Relaxed crystal structures

NaTaO3 (R-3c), relaxed in r2SCAN+U:
{"group": "R-3c", "cell": {"a": 5.49, "c": 13.579}, "sites": [["Na", "6a", 0, 0, 0.25], ["Ta", "6b", 0, 0, 0], ["O", "18e", 0.435, 0, 0.25]]}

NdAlO3 (R-3c), relaxed in r2SCAN+U:
{"group": "R-3c", "cell": {"a": 5.335, "c": 12.914}, "sites": [["Nd", "6a", 0, 0, 0.25], ["Al", "6b", 0, 0, 0], ["O", "18e", 0.4514, 0, 0.25]]}

PbHfO3 (R-3c), relaxed in r2SCAN+U:
{"group": "R-3c", "cell": {"a": 5.829, "c": 14.191}, "sites": [["Pb", "6a", 0, 0, 0.25], ["Hf", "6b", 0, 0, 0], ["O", "18e", 0.44, 0, 0.25]]}

LaScO3 (R-3c), relaxed in r2SCAN+U:
{"group": "R-3c", "cell": {"a": 5.765, "c": 13.855}, "sites": [["La", "6a", 0, 0, 0.25], ["Sc", "6b", 0, 0, 0], ["O", "18e", 0.4101, 0, 0.25]]}

BaPbO3 (R-3c), relaxed in r2SCAN:
{"group": "R-3c", "cell": {"a": 6.099, "c": 14.704}, "sites": [["Ba", "6a", 0, 0, 0.25], ["Pb", "6b", 0, 0, 0], ["O", "18e", 0.4453, 0, 0.25]]}

PrGaO3 (R-3c), relaxed in r2SCAN+U:
{"group": "R-3c", "cell": {"a": 5.52, "c": 13.202}, "sites": [["Pr", "6a", 0, 0, 0.25], ["Ga", "6b", 0, 0, 0], ["O", "18e", 0.434, 0, 0.25]]}
